Relaxed structures: TaPt2Ni

Films of TaPt2Ni with (100) faces were cut to different thicknesses. Each has the bulk's composition, and bare surfaces. Indices refer to the conventional cell of the ordered crystal (Pmmn). The in-plane lattice was held at the bulk's, and all atoms relaxed.

TaPt2Ni (Pmmn), relaxed in r2SCAN+rVV10:
{"group": "Pmmn", "origin": 2, "cell": {"a": 4.424, "b": 5.415, "c": 4.786}, "sites": [["Ni", "2b", 0.25, 0.75, 0.167], ["Pt", "4e", 0.25, 0.0011, 0.6744], ["Ta", "2a", 0.25, 0.25, 0.1535]]}

The (100) surface of TaPt2Ni (Pmmn), 4.4 Å film, relaxed in r2SCAN:
8
Lattice="5.4321 0 0 0 4.8024 0 0 0 15.2091" pbc="T T F"
Pt 1.387 1.504 6.432
Pt 4.045 1.504 6.432
Ni 2.716 3.995 6.583
Ta 0 4.022 6.687
Ta 2.716 0.781 8.522
Ni 0 0.807 8.626
Pt 1.329 3.298 8.777
Pt 4.103 3.298 8.777

The (100) surface of TaPt2Ni (Pmmn), 4.4 Å film, relaxed in PBEsol (doubtful: the cell's symmetry or starting geometry may have kept it from a lower structure):
8
Lattice="5.4072 0 0 0 4.7855 0 0 0 15.2091" pbc="T T F"
Pt 1.367 1.214 6.247
Pt 4.04 1.214 6.247
Ni 2.704 3.613 6.746
Ta 0 3.612 6.819
Ta 2.704 1.174 8.39
Ni 0 1.173 8.463
Pt 1.337 3.572 8.962
Pt 4.07 3.572 8.962

The (100) surface of TaPt2Ni (Pmmn), 4.4 Å film, relaxed in r2SCAN+rVV10:
8
Lattice="5.4153 0 0 0 4.7857 0 0 0 15.2091" pbc="T T F"
Pt 1.384 1.503 6.437
Pt 4.031 1.503 6.437
Ni 2.708 3.981 6.583
Ta 0 4.007 6.682
Ta 2.708 0.779 8.527
Ni 0 0.805 8.626
Pt 1.324 3.283 8.772
Pt 4.092 3.283 8.772

The (100) surface of TaPt2Ni (Pmmn), 6.6 Å film, relaxed in r2SCAN:
12
Lattice="5.4321 0 0 0 4.8024 0 0 0 17.4183" pbc="T T F"
Pt 1.397 1.538 6.507
Pt 4.036 1.538 6.507
Ni 2.716 4.047 6.531
Ta 0 4.051 6.608
Ni 0 0.769 8.709
Ta 2.716 0.76 8.709
Pt 1.364 3.27 8.709
Pt 4.068 3.27 8.709
Ta 0 4.051 10.81
Pt 1.397 1.538 10.911
Pt 4.036 1.538 10.911
Ni 2.716 4.047 10.887

The (100) surface of TaPt2Ni (Pmmn), 6.6 Å film, relaxed in PBEsol:
12
Lattice="5.4072 0 0 0 4.7855 0 0 0 17.4183" pbc="T T F"
Pt 1.388 1.538 6.521
Pt 4.019 1.538 6.521
Ni 2.704 4.03 6.546
Ta 0 4.034 6.61
Ni 0 0.768 8.709
Ta 2.704 0.757 8.709
Pt 1.357 3.251 8.709
Pt 4.051 3.251 8.709
Ta 0 4.034 10.809
Pt 1.388 1.538 10.898
Pt 4.019 1.538 10.898
Ni 2.704 4.03 10.873

The (100) surface of TaPt2Ni (Pmmn), 6.6 Å film, relaxed in r2SCAN+rVV10:
12
Lattice="5.4153 0 0 0 4.7857 0 0 0 17.4183" pbc="T T F"
Pt 1.392 1.535 6.512
Pt 4.023 1.535 6.512
Ni 2.708 4.029 6.536
Ta 0 4.035 6.607
Ni 0 0.771 8.709
Ta 2.708 0.758 8.709
Pt 1.359 3.256 8.709
Pt 4.056 3.256 8.709
Ta 0 4.035 10.811
Pt 1.392 1.535 10.907
Pt 4.023 1.535 10.907
Ni 2.708 4.029 10.883

The (100) surface of TaPt2Ni (Pmmn), 8.8 Å film, relaxed in r2SCAN:
16
Lattice="5.4321 0 0 0 4.8024 0 0 0 19.6274" pbc="T T F"
Pt 1.393 1.534 6.469
Pt 4.039 1.534 6.469
Ni 2.716 4.032 6.541
Ta 0 4.073 6.635
Ta 2.716 0.75 8.646
Ni 0 0.78 8.68
Pt 1.362 3.252 8.732
Pt 4.07 3.252 8.732
Pt 1.354 1.551 10.895
Pt 4.078 1.551 10.895
Ni 2.716 4.022 10.947
Ta 0 4.052 10.981
Ta 2.716 0.729 12.992
Ni 0 0.77 13.086
Pt 1.323 3.269 13.159
Pt 4.109 3.269 13.159

The (100) surface of TaPt2Ni (Pmmn), 8.8 Å film, relaxed in PBEsol:
16
Lattice="5.4072 0 0 0 4.7855 0 0 0 19.6274" pbc="T T F"
Pt 1.386 1.537 6.495
Pt 4.021 1.537 6.495
Ni 2.704 4.019 6.56
Ta 0 4.058 6.636
Ta 2.704 0.746 8.661
Ni 0 0.779 8.692
Pt 1.356 3.234 8.734
Pt 4.051 3.234 8.734
Pt 1.348 1.551 10.893
Pt 4.06 1.551 10.893
Ni 2.704 4.007 10.935
Ta 0 4.039 10.966
Ta 2.704 0.727 12.991
Ni 0 0.767 13.068
Pt 1.318 3.248 13.133
Pt 4.09 3.248 13.133

The (100) surface of TaPt2Ni (Pmmn), 8.8 Å film, relaxed in r2SCAN+rVV10:
16
Lattice="5.4153 0 0 0 4.7857 0 0 0 19.6274" pbc="T T F"
Pt 1.389 1.533 6.479
Pt 4.026 1.533 6.479
Ni 2.708 4.016 6.549
Ta 0 4.057 6.635
Ta 2.708 0.747 8.653
Ni 0 0.781 8.685
Pt 1.358 3.238 8.734
Pt 4.058 3.238 8.734
Pt 1.35 1.548 10.893
Pt 4.065 1.548 10.893
Ni 2.708 4.005 10.943
Ta 0 4.039 10.974
Ta 2.708 0.728 12.992
Ni 0 0.77 13.079
Pt 1.319 3.253 13.148
Pt 4.097 3.253 13.148

The (100) surface of TaPt2Ni (Pmmn), 11.0 Å film, relaxed in r2SCAN:
20
Lattice="5.4321 0 0 0 4.8024 0 0 0 21.8365" pbc="T T F"
Pt 1.393 1.52 6.472
Pt 4.039 1.52 6.472
Ni 2.716 4.028 6.533
Ta 0 4.049 6.619
Ni 0 0.796 8.678
Ta 2.716 0.755 8.656
Pt 1.363 3.259 8.717
Pt 4.069 3.259 8.717
Pt 1.354 1.574 10.918
Pt 4.078 1.574 10.918
Ni 2.716 4.029 10.918
Ta 0 4.074 10.918
Pt 1.363 3.259 13.119
Pt 4.069 3.259 13.119
Ni 0 0.796 13.159
Ta 2.716 0.755 13.181
Ta 0 4.049 15.218
Ni 2.716 4.028 15.303
Pt 1.393 1.52 15.364
Pt 4.039 1.52 15.364

The (100) surface of TaPt2Ni (Pmmn), 11.0 Å film, relaxed in PBEsol:
20
Lattice="5.4072 0 0 0 4.7855 0 0 0 21.8365" pbc="T T F"
Pt 1.386 1.523 6.501
Pt 4.021 1.523 6.501
Ta 0 4.034 6.627
Ni 2.704 4.013 6.557
Ni 0 0.792 8.691
Ta 2.704 0.75 8.673
Pt 1.356 3.241 8.726
Pt 4.051 3.241 8.726
Pt 1.347 1.573 10.918
Pt 4.061 1.573 10.918
Ni 2.704 4.01 10.918
Ta 0 4.058 10.918
Ni 0 0.792 13.145
Pt 1.356 3.241 13.11
Pt 4.051 3.241 13.11
Ta 2.704 0.75 13.164
Ta 0 4.034 15.209
Pt 1.386 1.523 15.335
Pt 4.021 1.523 15.335
Ni 2.704 4.013 15.279

The (100) surface of TaPt2Ni (Pmmn), 11.0 Å film, relaxed in r2SCAN+rVV10:
20
Lattice="5.4153 0 0 0 4.7857 0 0 0 21.8365" pbc="T T F"
Pt 1.389 1.519 6.485
Pt 4.026 1.519 6.485
Ni 2.708 4.011 6.543
Ta 0 4.033 6.623
Ni 0 0.796 8.684
Ta 2.708 0.752 8.665
Pt 1.358 3.246 8.723
Pt 4.057 3.246 8.723
Pt 1.349 1.57 10.918
Pt 4.066 1.57 10.918
Ni 2.708 4.011 10.918
Ta 0 4.06 10.918
Pt 1.358 3.246 13.113
Pt 4.057 3.246 13.113
Ni 0 0.796 13.153
Ta 2.708 0.752 13.172
Ta 0 4.033 15.214
Ni 2.708 4.011 15.293
Pt 1.389 1.519 15.352
Pt 4.026 1.519 15.352
